Relaxed structures from a DFT study of interstitial H in amorphous InGaZnO4 of low density (4.75 g/cm³)

They can include metastable forms and reference structures, such as a clean host or a free molecule. Learned potentials proposed many of the starting structures, and made any amorphous part.

A periodic cell (Ga24HIn24O96Zn24, charge -1), relaxed in HSE06:
169
Lattice="13.7735 0 0 0 13.7735 0 0 0 13.7735" pbc="T T T"
O 8.674 8.456 0.011
O 3.472 9.823 0.033
O 0.908 12.24 0.109
Ga 13.1 1.536 0.177
O 11.934 0.131 0.277
O 8.567 2.175 0.364
O 2.543 7.051 0.376
O 5.714 7.771 0.411
O 5.369 2.776 0.529
Ga 1.885 10.755 0.595
Ga 2.476 5.22 0.739
O 9.888 5.375 0.664
In 10.624 8.941 0.673
Zn 12.636 12.116 0.743
Ga 7.503 7.178 0.805
Zn 4.777 1.003 0.907
Zn 7.046 12.725 0.925
O 3.054 0.22 1.024
O 6.785 10.874 0.977
O 7.219 5.38 1.429
O 12.314 4.879 1.474
O 8.928 13.404 1.523
In 4.075 7.618 1.674
O 13.368 2.03 1.917
Zn 5.574 4.162 1.873
O 3.979 5.3 1.894
O 6.203 0.333 2.218
O 1.404 4.619 2.177
Ga 10.843 5.774 2.207
In 8.044 1.484 2.3
Ga 13.517 3.82 2.346
O 11.11 7.597 2.267
O 9.86 10.116 2.278
O 2.308 11.312 2.293
Zn 7.76 10.015 2.369
O 7.697 8.043 2.578
O 11.981 12.477 2.562
O 4.802 9.417 2.813
In 2.406 13.522 2.889
Zn 12.765 0.394 3.025
O 6.983 3.19 3.007
In 10.016 12.101 2.963
Zn 8.025 4.862 3.221
Ga 3.737 10.824 3.284
O 3.176 7.373 3.516
Zn 10.055 8.524 3.474
O 3.725 1.36 3.693
O 9.844 5.285 3.656
In 2.596 5.414 3.708
Ga 5.249 0.295 3.825
O 4.146 12.551 3.881
O 0.698 13.721 3.855
O 9.192 1.907 4.031
O 8.104 11.125 4.021
O 13.023 3.888 4.122
H 12.539 3.062 4.318
O 6.799 5.935 4.424
Ga 7.506 7.58 4.366
O 12.189 1.233 4.744
O 3.928 4.13 4.673
In 4.399 8.551 4.722
Zn 7.486 2.393 4.832
O 9.813 13.076 4.825
O 6.634 0.528 4.95
O 9.084 8.299 5.035
O 3.328 10.279 5.049
Zn 7.875 12.851 5.039
Ga 10.415 1.014 5.115
Ga 3.239 2.472 5.117
O 1.413 5.726 5.409
O 1.448 2.548 5.517
O 6.472 8.733 5.551
In 0.319 0.76 5.735
In 5.48 4.991 5.75
In 8.242 10.058 5.867
Zn 3.205 11.935 5.933
In 10.136 5.161 5.956
O 6.681 3.378 6.135
In 0.226 4.189 6.091
O 4.412 7.065 6.11
O 1.896 13.297 6.442
O 4.032 1.68 6.557
O 12.003 4.021 6.644
Zn 2.672 6.423 6.656
O 7.458 11.878 6.713
O 10.195 1.605 6.91
Zn 5.787 2.11 7.214
In 5.886 7.779 7.448
O 4.34 12.719 7.353
Ga 3.131 0.387 7.505
O 13.283 1.524 7.552
Ga 11.697 2.503 7.639
O 6.1 5.612 7.624
O 9.34 9.928 7.635
O 3.556 4.879 7.653
Ga 6.116 12.755 7.738
O 6.86 0.654 7.941
Zn 8.761 0.931 7.995
O 0.718 4.23 8.234
O 7.728 7.535 8.317
O 2.168 7.142 8.414
Zn 0.841 2.176 8.847
In 8.596 11.445 8.787
Ga 2.158 5.21 8.926
Ga 7.446 5.804 8.878
O 4.997 8.949 8.877
O 2.425 1.091 9.011
O 5.648 2.991 8.967
Ga 4.877 4.656 9.015
Zn 9.101 8.59 9.066
O 9.518 13.196 9.122
O 12.656 6.768 9.236
O 6.572 11.78 9.203
O 11.454 3.104 9.412
O 8.894 5.008 9.483
Zn 3.443 8.172 9.637
In 0.579 7.824 9.766
O 8.407 1.808 9.886
In 13.106 4.752 9.868
Ga 6.496 1.867 10.104
O 6.013 5.751 10.106
Zn 9.631 3.376 10.194
O 3.371 4.474 10.154
In 6.131 10.074 10.242
O 8.31 9.993 10.336
O 5.38 0.42 10.508
Zn 3.443 1.019 10.607
O 0.207 2.84 10.589
O 1.216 5.86 10.552
O 2.013 9.053 10.601
Ga 9.332 0.333 10.681
O 9.617 7.622 10.74
In 11.645 7.394 11.039
O 12.987 9.017 10.951
Zn 12.228 2.115 11.088
Zn 8.969 5.827 11.277
O 3.675 7.159 11.426
O 10.839 0.89 11.493
O 12.042 5.423 11.519
Ga 2.851 5.43 11.646
O 6.483 2.748 11.788
O 6.351 8.652 11.784
O 5.385 11.194 11.847
Zn 8.389 8.739 11.9
Ga 5.031 12.973 11.888
O 3.181 13.222 11.923
O 3.398 2.293 12.031
In 5.682 6.615 12.001
Zn 1.505 2.822 12.098
O 9.591 4.097 12.051
O 8.475 13.707 12.255
Ga 4.845 3.235 12.586
In 2.415 8.459 12.561
O 4.483 5.022 12.694
O 7.597 6.104 12.698
Ga 12.963 9.402 12.758
Zn 7.175 1.307 12.869
O 0.851 1.212 13.003
O 12.225 2.78 12.973
O 1.821 4.562 12.96
O 11.822 7.932 13.094
In 11.441 4.627 13.268
Ga 2.03 13.618 13.291
O 5.884 13.687 13.38
In 10.037 0.576 13.509
In 5.588 9.847 13.461
O 0.841 9.425 13.57
In 8.259 4.279 13.675
O 11.88 10.555 13.691
